Relaxed structures from a DFT study of the D513 Ni2Al3(11-20) / 7 atomic planes of Ta-terminated rock-salt TaN(111) / D513 Ni2Al3(11-20) junction

They can include metastable forms and reference structures, such as a clean host or a free molecule. Learned potentials proposed many of the starting structures, and made any amorphous part.

The stack (Al120N48Ni80Ta64), relaxed in r2SCAN under constraints:
312
Lattice="8.3917 0 0 -2.5863 16.0522 0 0 0 42" pbc="T T F"
Al 6.482 0.741 6.5
Ni 0.537 1.253 6.5
Al 2.824 2.007 6.5
Ni 5.11 2.76 6.5
Al 7.557 3.272 6.5
Al 3.738 4.754 6.5
Ni 6.184 5.266 6.5
Al 0.079 6.02 6.5
Ni 2.366 6.773 6.5
Al 4.812 7.286 6.5
Al 0.993 8.767 6.5
Ni 3.44 9.279 6.5
Al 5.726 10.033 6.5
Ni -0.379 10.786 6.5
Al 2.068 11.299 6.5
Al -1.751 12.78 6.5
Ni 0.695 13.292 6.5
Al 2.982 14.046 6.5
Ni 5.268 14.799 6.5
Al -0.677 15.312 6.5
Al 0 0 8.505
Ni 2.287 0.753 8.505
Al 4.733 1.266 8.505
Al 0.914 2.747 8.505
Ni 3.36 3.26 8.505
Al 5.647 4.013 8.505
Ni -0.458 4.766 8.505
Al 1.989 5.279 8.505
Al 6.561 6.76 8.505
Ni 0.616 7.273 8.505
Al 2.903 8.026 8.505
Ni 5.189 8.779 8.505
Al -0.756 9.292 8.505
Al 3.817 10.773 8.505
Ni 6.263 11.286 8.505
Al 0.158 12.039 8.505
Ni 2.445 12.793 8.505
Al 4.891 13.305 8.505
Al 1.072 14.786 8.505
Ni 3.519 15.299 8.505
Al 3.779 4.767 10.414
Al 6.491 0.737 10.506
Ni 0.534 1.25 10.546
Al 2.799 2.033 10.49
Ni 5.12 2.725 10.466
Al 7.569 3.276 10.495
Ni 6.201 5.287 10.454
Al 0.101 5.983 10.473
Ni 2.377 6.786 10.485
Al 4.796 7.294 10.489
Al 1.001 8.761 10.495
Ni 3.427 9.281 10.518
Al 5.726 10.037 10.502
Ni -0.377 10.799 10.517
Al 2.062 11.293 10.516
Al -1.745 12.794 10.533
Al 2.975 14.061 10.537
Ni 5.265 14.812 10.55
Al -0.679 15.329 10.546
Ni 0.696 13.3 10.55
Al 2.079 5.31 12.342
Al 6.638 6.798 12.347
Al 4.708 1.304 12.44
Ni 3.415 3.339 12.423
Al 5.672 4.036 12.364
Al -0.731 9.317 12.44
Al 0.888 2.781 12.506
Ni 0.61 7.178 12.481
Ni 5.185 8.76 12.484
Al 3.856 10.748 12.514
Ni 6.291 11.295 12.548
Al 4.899 13.336 12.547
Al 8.333 0.091 12.595
Ni 2.3 0.848 12.602
Ni -0.44 4.747 12.573
Al 2.869 8.02 12.57
Al 0.179 12.011 12.593
Ni 2.443 12.74 12.552
Al 1.029 14.737 12.557
Ni 3.459 15.316 12.632
Al 4.029 4.778 14.333
Ni 4.067 0.139 14.543
Al 2.887 2.355 14.521
Al 7.021 3.437 14.535
Al 5.123 7.299 14.46
Al 0.415 8.198 14.529
Al 5.759 10.044 14.512
Al 2.127 11.067 14.494
Al -1.749 12.781 14.527
Al -0.824 15.567 14.494
Al 6.413 0.721 14.571
Al 1.005 4.669 14.643
Ni 2.421 6.67 14.615
Ni -0.261 10.605 14.627
Al 3.048 13.792 14.589
Ni 0.444 1.575 14.725
Ni 7.32 6.103 14.678
Ni 3.507 9.084 14.688
Ni 0.661 13.383 14.69
Ni 5.263 14.813 14.712
Ta 5.401 2.314 16.605
Ta 5.906 5.343 16.609
Ta 2.975 4.329 16.727
Ta 6.601 8.372 16.656
Ta 1.24 9.412 16.731
Ta 0.61 6.43 16.751
Ta 3.581 7.311 16.789
Ta 4.121 10.408 16.762
Ta -1.341 11.317 16.838
Ta 1.758 12.395 16.833
Ta 4.751 13.326 16.793
Ta -0.683 14.291 16.799
Ta 2.313 15.334 16.769
Ta 7.94 0.314 16.856
Ta 2.476 1.182 16.86
Ta 0.075 3.305 16.907
N -0.636 5.061 17.861
N 4.376 1.007 17.976
N 7.054 1.942 18.041
N 1.968 2.962 18.017
N 4.781 3.936 18.049
N 5.506 7.012 17.953
N 3.056 9.016 17.974
N 0.605 11.033 17.999
N 4.138 15.031 18.009
N 2.307 5.959 18.092
N -0.112 7.99 18.078
N 5.809 9.959 18.108
N 3.432 12.022 18.133
N -1.817 13.049 18.073
N 1.015 14.01 18.138
N -1.411 15.946 18.171
Ta 0.562 1.779 19.229
Ta 6.623 3.746 19.236
Ta 4.167 5.752 19.209
Ta 1.737 7.78 19.231
Ta -0.733 9.781 19.197
Ta 1.064 4.532 19.31
Ta 5.236 11.818 19.259
Ta 2.839 13.839 19.293
Ta 0.434 15.819 19.253
Ta 5.98 0.487 19.413
Ta 3.606 2.464 19.398
Ta 7.127 6.454 19.359
Ta 4.707 8.473 19.371
Ta 2.292 10.492 19.369
Ta -0.127 12.502 19.423
Ta 5.813 14.527 19.452
N 2.973 4.316 20.432
N 6.607 8.309 20.434
N 7.878 0.342 20.505
N 5.47 2.341 20.513
N 0.63 6.322 20.492
N 4.184 10.327 20.453
N 1.766 12.336 20.5
N -0.658 14.341 20.521
N 5.708 5.197 20.634
N 3.3 7.197 20.642
N 0.859 9.251 20.625
N -1.566 11.255 20.647
N 2.157 1.218 20.655
N -0.186 3.223 20.716
N 4.408 13.264 20.693
N 1.984 15.282 20.713
Ta 7.573 5.075 21.749
Ta 5.198 7.052 21.734
Ta 2.779 9.064 21.695
Ta 0.328 11.089 21.724
Ta 4.052 1.085 21.789
Ta 1.723 3.007 21.837
Ta -2.091 13.099 21.777
Ta 3.885 15.118 21.775
Ta 7.011 1.787 21.938
Ta 4.556 3.792 21.911
Ta 2.224 5.76 21.919
Ta -0.234 7.773 21.894
Ta 5.753 9.752 21.853
Ta 3.356 11.773 21.888
Ta -1.536 15.811 21.916
Ta 0.933 13.81 21.95
N 1.612 7.645 22.976
N -0.815 9.581 23.009
N 5.16 11.569 23.013
N 2.783 13.632 23.039
N 0.48 1.579 23.055
N 6.398 3.602 23.098
N 0.818 4.577 23.131
N 4.124 5.597 23.105
N 4.455 8.56 23.138
N 2.018 10.542 23.074
N -0.405 12.558 23.148
N 0.313 15.601 23.07
N 5.672 0.527 23.194
N 6.803 6.532 23.17
N 5.536 14.575 23.172
N 3.423 2.478 23.286
Ta 2.711 4.233 24.241
Ta 0.311 6.357 24.287
Ta 3.239 7.225 24.291
Ta 0.883 9.299 24.348
Ta -1.558 11.195 24.314
Ta 1.541 12.274 24.31
Ta 7.598 0.228 24.357
Ta 2.177 1.108 24.396
Ta -0.188 3.209 24.42
Ta 6.279 8.257 24.378
Ta 3.841 10.265 24.354
Ta 4.471 13.183 24.384
Ta -1.04 14.178 24.416
Ta 5.272 2.196 24.537
Ta 5.777 5.225 24.541
Ta 1.992 15.219 24.491
Ni 2.343 5.961 26.422
Ni 3.33 8.776 26.435
Ni 0.367 0.866 26.532
Ni 3.859 1.432 26.469
Al 1.783 2.868 26.504
Ni -0.461 10.207 26.457
Ni 0.463 12.983 26.521
Ni 5.086 14.505 26.458
Al 4.16 4.099 26.612
Al -0.099 5.181 26.626
Al 4.765 6.815 26.577
Ni 7.112 7.398 26.603
Al 5.544 9.797 26.558
Al 1.95 10.808 26.619
Al 2.834 13.545 26.635
Al -0.213 15.391 26.617
Al 6.056 0.238 26.687
Al 1.025 8.021 26.653
Al -1.925 12.522 26.654
Al 7.152 2.758 26.815
Ni 0.488 6.688 28.545
Ni 5.134 8.272 28.515
Ni 3.228 2.789 28.574
Al 1.9 4.756 28.641
Al 2.847 7.445 28.552
Al -0.828 8.851 28.59
Al 3.695 10.252 28.6
Ni 6.15 10.849 28.595
Al 0.023 11.577 28.555
Ni 2.302 12.293 28.599
Al 4.737 12.84 28.633
Al 5.724 15.568 28.577
Ni 2.179 0.358 28.666
Ni -0.626 4.197 28.723
Al 6.471 6.232 28.707
Al 0.933 14.271 28.707
Ni 3.408 14.828 28.663
Al 4.542 0.737 28.8
Al 0.71 2.226 28.805
Al 5.508 3.5 28.782
Ni 2.254 6.285 30.601
Al 4.689 6.799 30.64
Al 0.881 8.258 30.601
Ni 3.329 8.776 30.597
Al 5.618 9.527 30.61
Ni -0.494 10.287 30.597
Al 1.947 10.794 30.614
Al -1.86 12.294 30.631
Ni 0.579 12.788 30.631
Al 2.867 13.55 30.645
Ni 5.167 14.306 30.629
Al 6.384 0.241 30.658
Ni 0.411 0.749 30.662
Al 2.687 1.552 30.674
Ni 4.979 2.249 30.693
Al 7.401 2.769 30.733
Al 3.611 4.259 30.652
Ni 6.06 4.81 30.681
Al -0.011 5.503 30.657
Al -0.799 14.827 30.652
Ni 2.173 0.262 32.642
Al 4.619 0.775 32.642
Al 0.8 2.256 32.642
Ni 3.246 2.769 32.642
Al 5.533 3.522 32.642
Ni -0.572 4.275 32.642
Al 1.874 4.788 32.642
Al 6.447 6.269 32.642
Ni 0.502 6.782 32.642
Al 2.788 7.535 32.642
Ni 5.075 8.288 32.642
Al -0.87 8.801 32.642
Al 3.703 10.282 32.642
Ni 6.149 10.795 32.642
Al 0.044 11.548 32.642
Ni 2.331 12.301 32.642
Al 4.777 12.814 32.642
Al 0.958 14.295 32.642
Ni 3.404 14.808 32.642
Al 5.691 15.561 32.642
Al 6.368 0.249 34.647
Ni 0.423 0.762 34.647
Al 2.709 1.515 34.647
Ni 4.996 2.269 34.647
Al 7.442 2.781 34.647
Al 3.624 4.263 34.647
Ni 6.07 4.775 34.647
Al -0.035 5.528 34.647
Ni 2.252 6.282 34.647
Al 4.698 6.794 34.647
Al 0.879 8.276 34.647
Ni 3.325 8.788 34.647
Al 5.612 9.542 34.647
Ni -0.493 10.295 34.647
Al 1.953 10.807 34.647
Al -1.865 12.289 34.647
Ni 0.581 12.801 34.647
Al 2.868 13.555 34.647
Ni 5.154 14.308 34.647
Al -0.791 14.821 34.647

The stack (Al120N48Ni80Ta64), relaxed in r2SCAN under constraints:
312
Lattice="8.3917 0 0 -2.5863 16.0522 0 0 0 42" pbc="T T F"
Al 6.397 0.793 6.5
Ni 0.452 1.305 6.5
Al 2.738 2.058 6.5
Ni 5.025 2.812 6.5
Al 7.471 3.324 6.5
Al 3.652 4.806 6.5
Ni 6.099 5.318 6.5
Al -0.006 6.072 6.5
Ni 2.281 6.825 6.5
Al 4.727 7.337 6.5
Al 0.908 8.819 6.5
Ni 3.354 9.331 6.5
Al 5.641 10.085 6.5
Ni -0.464 10.838 6.5
Al 1.982 11.351 6.5
Al -1.837 12.832 6.5
Ni 0.61 13.344 6.5
Al 2.896 14.098 6.5
Ni 5.183 14.851 6.5
Al -0.762 15.364 6.5
Al 8.306 0.052 8.505
Ni 2.201 0.805 8.505
Al 4.648 1.318 8.505
Al 0.829 2.799 8.505
Ni 3.275 3.312 8.505
Al 5.562 4.065 8.505
Ni -0.543 4.818 8.505
Al 1.903 5.331 8.505
Al 6.476 6.812 8.505
Ni 0.531 7.325 8.505
Al 2.817 8.078 8.505
Ni 5.104 8.831 8.505
Al -0.841 9.344 8.505
Al 3.732 10.825 8.505
Ni 6.178 11.338 8.505
Al 0.073 12.091 8.505
Ni 2.36 12.844 8.505
Al 4.806 13.357 8.505
Al 0.987 14.838 8.505
Ni 3.433 15.351 8.505
Al 7.43 3.311 10.414
Al 6.413 0.784 10.489
Ni 0.44 1.292 10.485
Al 2.716 2.095 10.473
Ni 5.008 2.791 10.454
Al 3.64 4.802 10.495
Ni 6.089 5.353 10.466
Al 0.018 6.045 10.489
Ni 2.283 6.828 10.546
Al 4.718 7.341 10.506
Al 0.91 8.801 10.546
Al 5.647 10.069 10.537
Al 1.976 11.336 10.533
Al -1.831 12.837 10.516
Ni 0.607 13.331 10.517
Al 2.896 14.093 10.502
Ni 5.195 14.849 10.518
Al -0.77 15.369 10.495
Ni 3.358 9.318 10.55
Ni -0.465 10.83 10.55
Al 4.57 1.28 12.347
Al 0.737 2.768 12.342
Al 5.536 4.042 12.364
Ni -0.598 4.74 12.423
Al 6.5 6.774 12.44
Al 0.962 14.814 12.441
Ni 2.207 0.9 12.481
Al 1.929 5.297 12.506
Al 3.724 10.794 12.547
Ni 2.331 12.835 12.548
Al 4.766 13.382 12.514
Ni 3.437 15.37 12.484
Al 8.339 0.058 12.57
Ni 3.256 3.33 12.573
Ni 0.517 7.23 12.602
Al 2.875 7.987 12.594
Ni 5.163 8.814 12.632
Al -0.799 9.393 12.557
Ni 6.179 11.39 12.552
Al 0.051 12.119 12.592
Al 7.177 3.301 14.333
Al 6.085 0.779 14.46
Al 4.187 4.64 14.535
Al -0.071 5.723 14.521
Ni -1.251 7.94 14.543
Al 1.054 8.562 14.494
Al 1.979 11.348 14.527
Al -1.896 13.063 14.494
Al 2.863 14.086 14.512
Al -0.191 15.93 14.529
Ni 0.393 1.408 14.615
Al 1.811 3.408 14.643
Al 4.794 7.356 14.57
Al 5.573 10.338 14.589
Ni 0.492 13.524 14.626
Ni 3.887 1.973 14.678
Ni 2.371 6.502 14.725
Ni 3.359 9.317 14.711
Ni -0.431 10.748 14.691
Ni 5.116 15.046 14.688
Ta 5.3 2.734 16.609
Ta 5.805 5.764 16.605
Ta -0.16 3.748 16.727
Ta -1.012 14.718 16.732
Ta 2.019 15.758 16.656
Ta 7.626 0.767 16.79
Ta 2.205 1.647 16.751
Ta 6.307 8.796 16.769
Ta 0.911 9.839 16.799
Ta 3.869 10.804 16.793
Ta -1.529 11.734 16.833
Ta 1.569 12.813 16.836
Ta 4.499 13.722 16.763
Ta 2.739 4.772 16.906
Ta 0.339 6.896 16.86
Ta 3.267 7.763 16.856
N 3.45 3.016 17.862
N 5.7 1.065 17.953
N 6.426 4.141 18.048
N 0.847 5.115 18.016
N 4.153 6.135 18.041
N 6.831 7.071 17.977
N 4.482 9.099 18.01
N -0.376 13.096 17.999
N 5.564 15.113 17.975
N 2.927 0.087 18.077
N 0.507 2.118 18.092
N -0.786 10.119 18.138
N 2.046 11.082 18.073
N 5.188 12.108 18.134
N 2.81 14.17 18.108
N 1.64 8.184 18.171
Ta 1.079 0.297 19.23
Ta 7.039 2.326 19.208
Ta 4.584 4.33 19.237
Ta 2.253 6.298 19.228
Ta 0.961 14.348 19.197
Ta 1.75 3.545 19.311
Ta -0.206 8.311 19.253
Ta 5.782 10.29 19.293
Ta 3.384 12.311 19.259
Ta 4.079 1.624 19.359
Ta -0.791 5.613 19.398
Ta 5.226 7.591 19.413
Ta 0.355 11.627 19.423
Ta -2.063 13.638 19.369
Ta 3.912 15.657 19.372
Ta 2.806 9.602 19.452
N -0.16 3.762 20.431
N 2.012 15.82 20.434
N 2.185 1.756 20.492
N 5.736 5.735 20.513
N 3.328 7.735 20.505
N 0.886 9.788 20.521
N -1.539 11.793 20.5
N 4.436 13.802 20.453
N 7.906 0.88 20.641
N 5.498 2.879 20.634
N 1.794 12.874 20.647
N -0.631 14.879 20.625
N 3.001 4.853 20.715
N 0.657 6.859 20.654
N 6.635 8.847 20.713
N 4.212 10.865 20.693
Ta 6.008 1.024 21.734
Ta 3.634 3.002 21.749
Ta -0.1 13.04 21.724
Ta 5.841 15.065 21.695
Ta 1.091 5.07 21.836
Ta 7.155 6.992 21.788
Ta 4.735 9.01 21.775
Ta 2.319 11.03 21.777
Ta 3.048 0.304 21.894
Ta 0.589 2.317 21.918
Ta 6.65 4.284 21.911
Ta 4.195 6.29 21.938
Ta 1.763 8.318 21.916
Ta -0.706 10.319 21.95
Ta 5.263 12.356 21.888
Ta 2.866 14.377 21.853
N 1.202 0.432 22.976
N 5.836 10.497 23.039
N 3.459 12.56 23.013
N 1.042 14.548 23.009
N 7.081 2.48 23.105
N 1.995 3.5 23.13
N 4.807 4.474 23.098
N 2.334 6.497 23.054
N -0.085 8.528 23.069
N 0.632 11.57 23.147
N -1.79 13.586 23.074
N 4.165 15.568 23.137
N 4.403 1.544 23.17
N 5.534 7.55 23.193
N 3.083 9.554 23.172
N -0.608 5.599 23.286
Ta 0.102 3.843 24.24
Ta 7.967 0.851 24.291
Ta 2.502 1.719 24.287
Ta -1.314 11.855 24.31
Ta 1.785 12.933 24.313
Ta -0.656 14.829 24.348
Ta 3 4.867 24.42
Ta 0.637 6.968 24.396
Ta 3.607 7.848 24.356
Ta 1.267 9.95 24.416
Ta 4.147 10.945 24.384
Ta 4.778 13.863 24.354
Ta 2.34 15.871 24.377
Ta 5.428 2.851 24.54
Ta 5.933 5.881 24.537
Ta 6.628 8.909 24.491
Ni 0.467 2.113 26.422
Ni 5.285 15.35 26.436
Al 1.029 5.207 26.504
Ni -1.046 6.643 26.469
Ni 2.446 7.208 26.531
Ni 3.529 9.621 26.459
Ni -0.239 11.143 26.521
Ni 0.684 13.918 26.456
Ni 4.09 0.675 26.602
Al 6.436 1.259 26.576
Al 2.909 2.893 26.626
Al 7.044 3.976 26.612
Al 0.442 8.737 26.618
Al 5.782 10.581 26.635
Al -1.726 13.319 26.62
Al 3.071 14.329 26.557
Al 1.785 0.053 26.652
Al 5.147 7.837 26.687
Al 2.149 11.604 26.653
Al 4.052 5.316 26.815
Ni 2.322 1.385 28.545
Ni 3.481 15.853 28.515
Al -0.037 0.628 28.552
Al 0.909 3.318 28.641
Ni -0.418 5.284 28.574
Al 2.891 8.557 28.576
Al 3.878 11.285 28.633
Ni 6.313 11.833 28.599
Al 0.201 12.548 28.555
Ni 2.465 13.277 28.595
Al 4.92 13.873 28.6
Al 1.051 15.274 28.589
Al 4.73 1.841 28.706
Ni 3.436 3.875 28.724
Ni 0.631 7.715 28.666
Ni 5.207 9.297 28.663
Al -0.71 9.853 28.706
Al 5.694 4.572 28.782
Al 2.101 5.847 28.805
Al 6.66 7.335 28.8
Al 6.512 1.273 30.64
Ni 0.555 1.787 30.601
Ni 3.448 9.818 30.629
Al 5.747 10.574 30.645
Ni -0.356 11.336 30.63
Al 2.083 11.83 30.631
Al -1.724 13.331 30.614
Ni 0.716 13.837 30.597
Al 2.996 14.598 30.61
Ni 5.285 15.348 30.597
Al -0.658 15.866 30.601
Al 2.82 2.569 30.657
Ni 5.141 3.262 30.681
Al 7.59 3.813 30.652
Al 3.8 5.304 30.733
Ni 6.222 5.824 30.693
Al 0.122 6.52 30.674
Ni 2.398 7.323 30.662
Al 4.817 7.831 30.658
Al 1.022 9.298 30.652
Al 0.02 0.537 32.642
Ni 2.307 1.29 32.642
Al 4.753 1.803 32.642
Al 0.934 3.284 32.642
Ni 3.38 3.796 32.642
Al 5.667 4.55 32.642
Ni -0.438 5.303 32.642
Al 2.009 5.816 32.642
Al 6.581 7.297 32.642
Ni 0.636 7.809 32.642
Al 2.923 8.563 32.642
Ni 5.209 9.316 32.642
Al -0.736 9.829 32.642
Al 3.837 11.31 32.642
Ni 6.283 11.822 32.642
Al 0.178 12.576 32.642
Ni 2.465 13.329 32.642
Al 4.911 13.842 32.642
Al 1.092 15.323 32.642
Ni 3.539 15.835 32.642
Al 6.502 1.277 34.647
Ni 0.557 1.79 34.647
Al 2.844 2.543 34.647
Ni 5.13 3.297 34.647
Al 7.577 3.809 34.647
Al 3.758 5.29 34.647
Ni 6.204 5.803 34.647
Al 0.099 6.556 34.647
Ni 2.386 7.31 34.647
Al 4.832 7.822 34.647
Al 1.013 9.303 34.647
Ni 3.46 9.816 34.647
Al 5.746 10.569 34.647
Ni -0.359 11.323 34.647
Al 2.088 11.835 34.647
Al -1.731 13.316 34.647
Ni 0.715 13.829 34.647
Al 3.002 14.582 34.647
Ni 5.289 15.336 34.647
Al -0.657 15.848 34.647

The stack (Al120N48Ni80Ta64), relaxed in r2SCAN under constraints:
312
Lattice="8.3917 0 0 -2.5863 16.0522 0 0 0 42" pbc="T T F"
Al 6.482 0.741 6.5
Ni 0.537 1.253 6.5
Al 2.824 2.007 6.5
Ni 5.11 2.76 6.5
Al 7.557 3.272 6.5
Al 3.738 4.754 6.5
Ni 6.184 5.266 6.5
Al 0.079 6.02 6.5
Ni 2.366 6.773 6.5
Al 4.812 7.286 6.5
Al 0.993 8.767 6.5
Ni 3.44 9.279 6.5
Al 5.726 10.033 6.5
Ni -0.379 10.786 6.5
Al 2.068 11.299 6.5
Al -1.751 12.78 6.5
Ni 0.695 13.292 6.5
Al 2.982 14.046 6.5
Ni 5.268 14.799 6.5
Al -0.677 15.312 6.5
Al 0 0 8.505
Ni 2.287 0.753 8.505
Al 4.733 1.266 8.505
Al 0.914 2.747 8.505
Ni 3.36 3.26 8.505
Al 5.647 4.013 8.505
Ni -0.458 4.766 8.505
Al 1.989 5.279 8.505
Al 6.561 6.76 8.505
Ni 0.616 7.273 8.505
Al 2.903 8.026 8.505
Ni 5.189 8.779 8.505
Al -0.756 9.292 8.505
Al 3.817 10.773 8.505
Ni 6.263 11.286 8.505
Al 0.158 12.039 8.505
Ni 2.445 12.793 8.505
Al 4.891 13.305 8.505
Al 1.072 14.786 8.505
Ni 3.519 15.299 8.505
Al 3.776 4.765 10.412
Al 6.486 0.734 10.508
Ni 0.529 1.247 10.545
Al 2.794 2.028 10.489
Ni 5.115 2.72 10.465
Al 7.565 3.274 10.492
Ni 6.198 5.287 10.453
Al 0.097 5.985 10.473
Ni 2.374 6.786 10.485
Al 4.792 7.293 10.489
Al 0.996 8.759 10.499
Ni 3.424 9.28 10.519
Al 5.723 10.034 10.503
Ni -0.381 10.796 10.518
Al 2.057 11.291 10.516
Al -1.749 12.791 10.536
Al 2.969 14.058 10.537
Ni 5.259 14.808 10.55
Al -0.683 15.326 10.547
Ni 0.69 13.298 10.552
Al 2.072 5.305 12.335
Al 6.63 6.796 12.346
Al 4.695 1.295 12.441
Ni 3.407 3.332 12.417
Al 5.666 4.028 12.357
Al 0.88 2.778 12.504
Ni 0.603 7.173 12.489
Ni 5.18 8.759 12.489
Al -0.737 9.313 12.45
Al 3.846 10.744 12.518
Al 4.891 13.33 12.549
Al 8.324 0.084 12.593
Ni 2.287 0.841 12.606
Ni -0.447 4.746 12.57
Al 2.865 8.015 12.571
Ni 6.282 11.289 12.551
Al 0.171 12.006 12.594
Ni 2.434 12.735 12.554
Al 1.02 14.731 12.565
Ni 3.449 15.309 12.63
Al 4.024 4.773 14.316
Al 2.872 2.356 14.517
Al 7.016 3.442 14.52
Al 5.109 7.298 14.462
Al 0.45 8.22 14.533
Al 5.742 10.041 14.521
Al 2.114 11.06 14.501
Al -1.761 12.771 14.532
Al -0.841 15.554 14.499
Ni 4.046 0.134 14.557
Al 6.396 0.711 14.564
Al 0.994 4.688 14.638
Ni 2.426 6.662 14.612
Ni -0.274 10.609 14.632
Al 3.034 13.784 14.592
Ni 0.431 1.568 14.717
Ni 7.326 6.125 14.672
Ni 3.483 9.077 14.698
Ni 0.651 13.36 14.705
Ni 5.249 14.799 14.706
Ta 5.389 2.326 16.581
Ta 5.893 5.362 16.59
Ta 2.966 4.354 16.707
Ta 6.585 8.362 16.669
Ta 7.923 0.303 16.838
Ta 0.591 6.449 16.752
Ta 3.565 7.323 16.794
Ta 1.226 9.416 16.763
Ta 4.106 10.398 16.778
Ta -1.36 11.297 16.846
Ta 1.751 12.379 16.849
Ta 4.734 13.302 16.786
Ta -0.718 14.27 16.806
Ta 2.3 15.313 16.784
Ta 2.455 1.189 16.861
Ta 0.057 3.314 16.888
N 4.366 1.016 17.938
N -0.653 5.065 17.874
N 7.027 1.936 18.011
N 1.964 2.975 17.982
N 4.761 3.958 18.034
N 5.474 7.018 17.975
N 3.047 9.026 18.002
N 0.58 11.034 18.026
N 4.135 15.001 17.995
N 2.286 5.973 18.085
N -0.137 8.007 18.094
N 5.797 9.959 18.132
N -1.852 13.029 18.087
N 0.99 13.966 18.143
N 3.435 12.005 18.161
N -1.438 15.922 18.164
Ta 0.545 1.77 19.175
Ta 6.589 3.745 19.209
Ta 4.132 5.789 19.222
Ta 1.71 7.786 19.236
Ta -0.754 9.797 19.238
Ta 0.431 15.769 19.213
Ta 1.085 4.524 19.301
Ta 5.238 11.807 19.308
Ta 2.827 13.818 19.298
Ta 5.944 0.468 19.364
Ta 3.593 2.453 19.361
Ta 7.114 6.47 19.365
Ta 4.688 8.496 19.413
Ta 2.264 10.488 19.413
Ta -0.166 12.482 19.448
Ta 5.787 14.523 19.465
N 3 4.303 20.425
N 7.829 0.35 20.454
N 5.467 2.318 20.473
N 0.635 6.331 20.47
N 6.58 8.317 20.469
N 4.139 10.334 20.525
N 1.719 12.327 20.542
N -0.673 14.332 20.498
N 2.142 1.21 20.604
N -0.239 3.198 20.644
N 5.698 5.213 20.62
N 3.257 7.222 20.664
N 0.846 9.265 20.664
N -1.6 11.228 20.704
N 4.382 13.228 20.731
N 1.971 15.248 20.722
Ta 4.035 1.063 21.725
Ta 1.644 3.052 21.727
Ta -0.805 5.047 21.694
Ta 5.158 7.067 21.729
Ta 2.745 9.063 21.774
Ta 0.274 11.096 21.783
Ta -2.101 13.072 21.811
Ta 3.895 15.088 21.762
Ta -1.581 15.795 21.847
Ta 7.026 1.761 21.905
Ta 4.591 3.769 21.883
Ta 2.206 5.761 21.909
Ta -0.26 7.765 21.873
Ta 5.721 9.743 21.926
Ta 3.292 11.782 21.962
Ta 0.866 13.815 21.997
N 0.461 1.58 22.991
N 6.468 3.615 22.981
N 4.069 5.553 23.031
N 1.582 7.59 23.008
N 5.659 0.532 23.119
N 3.276 2.475 23.135
N 0.827 4.505 23.116
N 6.834 6.598 23.116
N -0.884 9.569 23.101
N 1.932 10.534 23.137
N 5.117 11.573 23.119
N 2.725 13.658 23.075
N 0.268 15.607 23.074
N 4.45 8.519 23.187
N -0.525 12.509 23.235
N 5.634 14.586 23.219
Ta 7.532 0.262 24.318
Ta 2.09 1.179 24.321
Ta 5.207 2.309 24.265
Ta 2.678 4.154 24.294
Ta 0.33 6.237 24.29
Ta 3.256 7.12 24.333
Ta 1.418 12.289 24.314
Ta -0.252 3.197 24.384
Ta 5.759 5.256 24.371
Ta 0.879 9.153 24.388
Ta 3.772 10.208 24.428
Ta 4.391 13.263 24.36
Ta 6.251 8.227 24.542
Ta -1.607 11.162 24.537
Ta -0.911 14.231 24.504
Ta 2.081 15.309 24.458
Ni 0.308 4.698 26.441
Ni 3.153 0.403 26.464
Ni 4.082 3.275 26.457
Ni 1.291 7.434 26.509
Al 1.796 10.706 26.549
Ni -0.325 11.977 26.494
Ni 3.296 12.623 26.523
Ni 4.317 15.043 26.456
Al 5.528 1.002 26.645
Al 1.675 2.679 26.602
Al 6.441 3.771 26.594
Al 2.632 5.424 26.642
Ni 4.929 6.106 26.614
Al 7.276 6.667 26.612
Al 3.664 8.308 26.649
Al 1.169 14 26.583
Al -1.84 16.027 26.576
Al -0.505 9.322 26.713
Al 5.95 13.261 26.665
Al 4.884 10.693 26.798
Al 3.586 1.916 28.534
Al 7.27 0.641 28.62
Ni 1.319 1.18 28.586
Ni 5.857 2.635 28.585
Al -0.068 3.222 28.594
Al 4.459 4.64 28.595
Ni 6.897 5.212 28.555
Al 0.805 6.015 28.573
Ni 3.152 6.792 28.554
Ni 0.403 10.696 28.626
Al 3.714 13.969 28.569
Ni -2.363 14.719 28.64
Al 5.565 7.265 28.712
Al 1.727 8.723 28.669
Ni 4.258 9.286 28.73
Ni 1.457 13.111 28.672
Al 0.12 15.263 28.687
Al 6.506 10.002 28.803
Al 2.937 11.252 28.814
Al -0.918 12.752 28.795
Ni 3.054 0.694 30.622
Al 5.492 1.192 30.628
Al 1.685 2.686 30.611
Ni 4.124 3.192 30.597
Al 6.406 3.948 30.616
Ni 0.306 4.702 30.606
Al 2.756 5.222 30.611
Al -1.053 6.685 30.647
Ni 1.382 7.196 30.619
Al 1.846 14.712 30.65
Ni 4.272 15.233 30.627
Al -1.82 15.985 30.642
Al 3.648 7.977 30.664
Ni 5.963 8.678 30.692
Al 0.017 9.223 30.67
Al 4.627 10.72 30.743
Ni -1.345 11.248 30.701
Al 0.95 11.935 30.688
Ni 3.225 12.741 30.662
Al 5.642 13.252 30.657
Al 7.251 0.674 32.648
Ni 1.306 1.186 32.648
Al 3.593 1.94 32.648
Ni 5.879 2.693 32.648
Al -0.066 3.206 32.648
Al 4.507 4.687 32.648
Ni 6.953 5.199 32.648
Al 0.848 5.953 32.648
Ni 3.135 6.706 32.648
Al 5.581 7.219 32.648
Al 1.762 8.7 32.648
Ni 4.209 9.212 32.648
Al 6.495 9.966 32.648
Ni 0.39 10.719 32.648
Al 2.837 11.232 32.648
Al -0.982 12.713 32.648
Ni 1.464 13.226 32.648
Al 3.751 13.979 32.648
Ni -2.354 14.732 32.648
Al 0.092 15.245 32.648
Ni 3.056 0.687 34.652
Al 5.502 1.199 34.652
Al 1.683 2.68 34.652
Ni 4.13 3.193 34.652
Al 6.416 3.946 34.652
Ni 0.311 4.7 34.652
Al 2.758 5.212 34.652
Al -1.061 6.693 34.652
Ni 1.385 7.206 34.652
Al 3.672 7.959 34.652
Ni 5.958 8.713 34.652
Al 0.013 9.225 34.652
Al 4.586 10.706 34.652
Ni -1.36 11.219 34.652
Al 0.927 11.972 34.652
Ni 3.214 12.726 34.652
Al 5.66 13.238 34.652
Al 1.841 14.719 34.652
Ni 4.288 15.232 34.652
Al -1.817 15.985 34.652
